Relaxed surfaces of HfZnAl2 (Cmcm)

Miller indices refer to the conventional cell with roughly a = 4.0 Å, b = 10.0 Å, c = 6.9 Å. A slab's termination, or an adsorbate's site, needn't be the most stable one. Unless it was free, the lattice is the bulk crystal's, which may come from another functional.

A (021) slab (12 Al, 6 Hf and 6 Zn atoms), relaxed in r2SCAN:
24
Lattice="3.9068 0 0 1.9534 8.4319 0 0 0 25.63" pbc="T T F"
Zn 1.953 0.495 7.542
Al 1.953 3.172 7.579
Al 1.953 7.325 7.685
Hf 3.907 5.149 8.348
Hf 3.907 1.705 9.212
Al 3.907 8.025 9.956
Al 1.953 3.829 10.068
Zn 1.953 6.362 10.064
Al 1.953 1.712 11.512
Zn 3.907 3.371 11.637
Al 3.907 5.996 11.592
Hf 1.953 8.17 12.338
Hf 1.953 4.702 13.292
Zn 1.953 1.069 13.993
Al 3.907 6.876 14.038
Al 3.907 2.728 14.118
Al 3.907 0.611 15.562
Zn 1.953 6.51 15.566
Al 3.907 4.847 15.674
Hf 1.953 2.735 16.418
Hf 3.907 7.723 17.282
Al 1.953 5.547 17.945
Al 3.907 1.268 18.051
Zn 3.907 3.945 18.088

A (130) slab (20 Al, 10 Hf and 10 Zn atoms), relaxed in r2SCAN with the first 16 atoms held:
40
Lattice="6.7405 0 0 0 7.7462 0 0 0 26.8431" pbc="T T F"
Al 0.4 0.461 11.198
Al 2.971 0.461 11.198
Hf 1.685 5.5 11.342
Zn 1.685 2.628 11.678
Zn 5.055 4.404 12.61
Hf 5.055 1.532 12.946
Al 3.77 6.571 13.09
Al 6.341 6.571 13.09
Al 0.4 3.416 13.753
Al 2.971 3.416 13.753
Hf 1.685 0.71 13.897
Zn 1.685 5.583 14.233
Zn 5.055 7.36 15.165
Hf 5.055 4.487 15.501
Al 3.77 1.781 15.645
Al 6.341 1.781 15.645
Zn 5.055 6.108 7.534
Al 3.774 0.631 7.987
Al 6.337 0.631 7.987
Hf 5.055 3.271 7.993
Al 0.397 5.12 8.537
Al 2.973 5.12 8.537
Hf 1.685 2.525 8.85
Zn 1.685 7.367 9.061
Zn 5.055 1.441 10.098
Hf 5.055 6.351 10.396
Al 3.765 3.639 10.559
Al 6.346 3.639 10.559
Al 0.395 6.348 16.285
Al 2.975 6.348 16.285
Hf 1.685 3.637 16.447
Zn 1.685 0.801 16.745
Zn 5.055 2.621 17.782
Hf 5.055 7.463 17.993
Al 3.767 4.868 18.306
Al 6.344 4.868 18.306
Al 0.404 1.61 18.856
Al 2.967 1.61 18.856
Hf 1.685 6.716 18.85
Zn 1.685 3.88 19.309

A (010) slab (12 Al, 6 Hf and 6 Zn atoms), relaxed in r2SCAN:
24
Lattice="3.9068 0 0 0 6.7405 0 0 0 30.6545" pbc="T T F"
Zn 0 1.685 7.68
Al 0 3.76 9.098
Al 0 6.351 9.098
Hf 1.953 1.685 9.687
Hf 1.953 5.055 10.857
Al 0 0.391 11.567
Al 0 2.979 11.567
Zn 1.953 1.685 12.561
Zn 0 5.055 13.049
Al 1.953 3.765 14.079
Al 1.953 6.345 14.079
Hf 0 1.685 14.684
Hf 0 5.055 15.971
Al 1.953 0.395 16.576
Al 1.953 2.975 16.576
Zn 0 1.685 17.606
Zn 1.953 5.055 18.093
Al 0 3.762 19.088
Al 0 6.349 19.088
Hf 1.953 1.685 19.797
Hf 1.953 5.055 20.967
Al 0 0.389 21.556
Al 0 2.981 21.556
Zn 0 5.055 22.975

A (132) slab (24 Al, 12 Hf and 12 Zn atoms), relaxed in r2SCAN with the first 16 atoms held:
48
Lattice="7.7462 0 0 -1.835 8.4584 0 0 0 26.4584" pbc="T T F"
Hf 0.411 6.427 11.572
Al -0.66 3.71 11.706
Zn 3.284 6.224 11.84
Al 4.13 0.118 12.188
Al 5.451 7.538 12.234
Zn 6.297 1.432 12.582
Al 2.495 3.946 12.717
Hf 1.424 1.229 12.85
Hf 5.202 4.884 13.608
Al 4.13 2.166 13.742
Zn 0.328 4.681 13.876
Al -0.66 7.033 14.224
Al 2.495 5.995 14.27
Zn 1.507 8.347 14.618
Al -0.461 2.403 14.753
Hf 4.38 8.144 14.886
Zn 3.408 0.89 7.769
Hf 0.522 1.094 7.847
Al 5.778 6.672 7.878
Al 5.578 2.133 8.037
Al 2.363 3.213 7.981
Zn 4.59 4.52 8.385
Al 0.622 7.067 8.477
Hf -0.383 4.228 8.796
Al 2.373 5.305 9.532
Hf 3.45 8.023 9.505
Zn -1.4 7.933 10.033
Al 2.593 0.647 10.181
Al 7.019 1.711 10.208
Zn 1.532 2.988 10.496
Al 5.449 5.522 10.6
Hf 4.387 2.793 10.795
Hf 2.239 3.32 15.664
Al 1.177 0.591 15.858
Zn 5.093 3.125 15.962
Al -0.393 4.401 16.25
Al 4.033 5.466 16.277
Zn 6.19 6.638 16.425
Al 4.252 0.808 16.926
Hf 1.341 6.548 16.954
Hf 7.009 1.885 17.662
Al 4.169 7.504 17.982
Zn 2.035 1.592 18.073
Al 1.047 3.98 18.422
Al 4.263 2.9 18.478
Hf 6.103 5.018 18.611
Al -0.988 7.899 18.58
Zn 3.218 5.223 18.689
